Relaxed surfaces of PbPt6O8 (Pm-3)

Miller indices refer to the conventional cell with roughly a = 5.7 Å. A slab's termination, or an adsorbate's site, needn't be the most stable one. Unless it was free, the lattice is the bulk crystal's, which may come from another functional.

A (100) slab (32 O, 4 Pb and 24 Pt atoms), relaxed in r2SCAN:
60
Lattice="5.7428 0 0 0 11.4856 0 0 0 25.9056" pbc="T T F"
Pb 0 0.684 7.14
Pt 1.582 8.586 8.383
Pt 4.16 8.586 8.383
O 1.419 6.672 8.507
O 4.324 6.672 8.507
O 1.349 10.548 8.459
O 4.394 10.548 8.459
O 1.343 1.597 8.737
O 4.4 1.597 8.737
Pt 2.871 0.341 8.77
O 1.369 4.149 8.799
O 4.374 4.149 8.799
Pt 2.871 5.298 8.847
Pt 0 6.846 9.921
Pt 0 10.312 9.966
Pt 0 1.536 10.204
Pt 0 4.156 10.166
O 1.462 7.11 11.371
O 4.281 7.11 11.371
O 1.466 10.051 11.382
O 4.277 10.051 11.382
Pt 2.871 0.025 11.529
Pt 2.871 5.653 11.525
O 1.477 1.481 11.629
O 4.266 1.481 11.629
O 1.478 4.197 11.618
O 4.264 4.197 11.618
Pt 1.487 8.581 12.786
Pt 4.256 8.581 12.786
Pb 0 5.712 12.932
Pb 0 11.455 12.974
Pt 1.487 2.839 13.119
Pt 4.256 2.839 13.119
O 1.477 7.223 14.277
O 4.266 7.223 14.277
O 1.478 9.94 14.288
O 4.264 9.94 14.288
Pt 2.871 5.768 14.376
Pt 2.871 11.396 14.381
O 1.462 1.367 14.535
O 4.281 1.367 14.535
O 1.466 4.308 14.524
O 4.277 4.308 14.524
Pt 0 7.279 15.702
Pt 0 9.899 15.739
Pt 0 4.57 15.939
Pt 0 1.103 15.985
Pt 2.871 6.084 17.135
O 1.369 9.892 17.106
O 4.374 9.892 17.106
Pt 2.871 11.04 17.058
O 1.343 7.34 17.169
O 4.4 7.34 17.169
O 1.419 0.929 17.399
O 4.324 0.929 17.399
O 1.349 4.805 17.446
O 4.394 4.805 17.446
Pt 1.582 2.843 17.523
Pt 4.16 2.843 17.523
Pb 0 6.427 18.766

A (100) slab (16 O, 2 Pb and 12 Pt atoms), relaxed in r2SCAN with the first 15 atoms held:
30
Lattice="5.7428 0 0 0 5.7428 0 0 0 24.5213" pbc="T T F"
Pb 0 0 10.081
Pt 2.871 1.487 10.081
Pt 2.871 4.256 10.081
O 1.469 1.469 11.55
O 4.274 1.469 11.55
Pt 0 2.871 11.569
O 1.469 4.274 11.55
O 4.274 4.274 11.55
Pt 1.487 0 12.953
Pt 4.256 0 12.953
Pt 0 2.871 14.337
O 1.469 1.469 14.355
O 4.274 1.469 14.355
O 1.469 4.274 14.355
O 4.274 4.274 14.355
Pt 1.542 0 7.364
Pt 4.201 0 7.364
O 1.522 1.593 8.571
O 4.221 1.593 8.571
Pt 0 2.871 8.627
O 1.522 4.149 8.571
O 4.221 4.149 8.571
Pt 2.871 1.516 15.78
Pt 2.871 4.227 15.78
Pb 0 0 16.148
O 1.404 1.462 17.121
O 4.339 1.462 17.121
Pt 0 2.871 17.072
O 1.404 4.281 17.121
O 4.339 4.281 17.121

A (111) slab (32 O, 4 Pb and 24 Pt atoms), relaxed in r2SCAN:
60
Lattice="8.1215 0 0 4.0608 7.0334 0 0 0 26.0631" pbc="T T F"
Pb 4.061 2.344 6.718
O 2.123 1.085 7.323
O 6.12 1.296 7.323
O 3.939 4.652 7.323
Pt 7.17 2.963 7.565
O 8.122 4.689 7.556
Pt 10.092 4.728 7.565
Pt 7.102 6.376 7.565
O 0 0 8.821
Pt 6.099 0.083 8.883
O 4.13 0.341 8.897
Pt 1.083 1.71 8.883
O 2.291 3.287 8.897
O 5.762 3.406 8.897
Pt 5 5.241 8.883
O 8.104 2.413 10.509
O 6.159 5.843 10.509
O 10.102 5.812 10.509
Pt 3.108 0.612 10.594
Pt 6.038 2.386 10.594
Pt 3.036 4.036 10.594
O 4.061 2.344 10.817
Pb 0 0 11.348
O 8.122 4.689 12.147
O 2.034 1.169 12.223
O 6.092 1.178 12.223
Pt 9.155 2.947 12.162
O 4.056 4.687 12.223
Pt 6.096 4.664 12.162
Pt 9.113 6.455 12.162
O 4.066 0.002 13.84
O 2.029 3.511 13.84
O 6.087 3.52 13.84
O 0 0 13.916
Pt 2.025 0.025 13.901
Pt 7.088 1.741 13.901
Pt 3.07 5.267 13.901
Pb 8.122 4.689 14.715
O 4.061 2.344 15.246
Pt 5.085 0.653 15.469
Pt 2.084 2.303 15.469
Pt 5.013 4.077 15.469
O 8.139 2.276 15.554
O 6.023 5.88 15.554
O 10.202 5.911 15.554
O 2.36 1.283 17.166
O 5.831 1.402 17.166
Pt 7.038 2.979 17.18
O 3.992 4.348 17.166
Pt 10.144 4.606 17.18
O 8.122 4.689 17.242
Pt 7.182 6.482 17.18
O 0 0 18.507
Pt 9.073 1.726 18.498
Pt 5.08 5.347 18.498
Pt 10.212 6.994 18.498
O 4.182 0.037 18.74
O 2.001 3.393 18.74
O 5.999 3.604 18.74
Pb 4.061 2.344 19.345

A (211) slab (40 O, 5 Pb and 30 Pt atoms), relaxed in r2SCAN:
75
Lattice="8.1215 0 0 0 9.9468 0 0 0 26.1968" pbc="T T F"
O 1.949 4.05 7.335
O 6.175 9.16 7.432
Pb 3.837 9.839 7.661
Pt 1.085 5.601 7.945
Pt 7.218 0.728 8.11
O 0.11 7.406 8.325
O 3.993 2.318 8.44
O 8.12 2.465 8.415
Pt 2.003 2.521 8.497
Pt 6.159 7.511 8.491
O 4.174 7.653 8.455
Pt 1.154 9.073 8.893
Pt 7.066 4.02 9.039
O 2.12 0.774 9.54
O 6.058 5.731 9.545
O 5.895 0.759 9.592
O 2.081 5.848 9.654
Pt 5.044 2.474 10.11
Pt 3.126 7.519 10.137
O 4.061 4.156 10.681
Pb 8.097 6.7 10.693
O 4.039 9.174 10.689
Pt 2.044 4.138 10.763
O 0.027 4.206 10.823
O 8.034 9.119 10.87
Pt 6.037 9.173 10.871
Pt 3.008 0.791 11.326
Pt 5.025 5.83 11.289
O 1.98 2.466 11.895
O 6.142 2.461 11.893
O 2.014 7.478 11.896
O 6.04 7.465 11.942
Pt 7.145 4.108 12.54
Pt 1.031 9.154 12.51
O 0.001 0.83 13.123
O 4.058 0.77 13.104
Pt 6.088 0.795 13.076
Pb 4.061 3.316 13.098
O -0.001 5.801 13.074
Pt 2.034 5.836 13.12
O 4.063 5.861 13.092
Pt 0.976 2.523 13.657
Pt 7.09 7.424 13.686
O 1.979 4.17 14.304
O 6.141 4.165 14.302
O 2.082 9.113 14.255
O 6.107 9.1 14.301
Pt 3.096 0.802 14.908
Pt 5.114 5.84 14.871
Pt 2.085 7.405 15.326
O 0.087 7.459 15.326
O 8.094 2.425 15.374
Pt 6.078 2.493 15.433
O 4.06 2.475 15.515
O 4.082 7.404 15.508
Pb 0.024 9.878 15.503
Pt 3.078 4.157 16.087
Pt 4.996 9.059 16.06
O 6.04 0.783 16.543
O 2.226 5.872 16.605
O 2.064 0.9 16.652
O 6.001 5.857 16.657
Pt 1.056 2.611 17.157
Pt 6.967 7.505 17.304
Pt 6.118 4.11 17.7
O 3.947 8.925 17.742
Pt 1.963 9.067 17.706
O 0.001 4.167 17.782
O 4.128 4.313 17.757
O 8.012 9.172 17.871
Pt 0.904 5.903 18.087
Pt 7.036 1.031 18.252
Pb 4.284 6.739 18.536
O 1.947 7.418 18.765
O 6.173 2.581 18.862

A (110) slab (24 O, 3 Pb and 18 Pt atoms), relaxed in r2SCAN with the first 20 atoms held:
45
Lattice="5.7428 0 0 0 8.1215 0 0 0 26.6023" pbc="T T F"
O 1.469 1.983 11.271
O 4.274 1.983 11.271
Pb 0 4.061 11.271
O 1.469 6.138 11.271
O 4.274 6.138 11.271
Pt 0 7.143 12.25
Pt 2.871 5.112 12.322
O 1.469 0 13.254
O 4.274 0 13.254
Pt 1.487 2.03 13.301
Pt 4.256 2.03 13.301
O 1.469 4.061 13.348
O 4.274 4.061 13.348
Pt 2.871 7.07 14.28
Pt 0 5.04 14.353
Pb 0 0 15.332
O 1.469 2.077 15.332
O 4.274 2.077 15.332
O 1.469 6.044 15.332
O 4.274 6.044 15.332
Pb 0 0.027 7.013
O 1.364 1.85 7.286
O 4.379 1.85 7.286
Pt 2.871 0.986 8.291
Pt 0 2.939 8.264
O 1.489 4.038 9.136
O 4.254 4.038 9.136
O 1.333 8.065 9.11
O 4.409 8.065 9.11
Pt 1.465 6.047 9.165
Pt 4.278 6.047 9.165
Pt 2.871 3.021 10.207
Pt 0 0.921 10.284
Pt 2.871 0.991 16.355
Pt 0 3.132 16.35
O 1.39 4.059 17.444
O 4.353 4.059 17.444
Pt 1.468 6.026 17.373
Pt 4.275 6.026 17.373
O 1.437 8.069 17.387
O 4.306 8.069 17.387
Pt 2.871 2.978 18.264
Pt 0 1.131 18.381
O 1.512 1.922 19.174
O 4.23 1.922 19.174
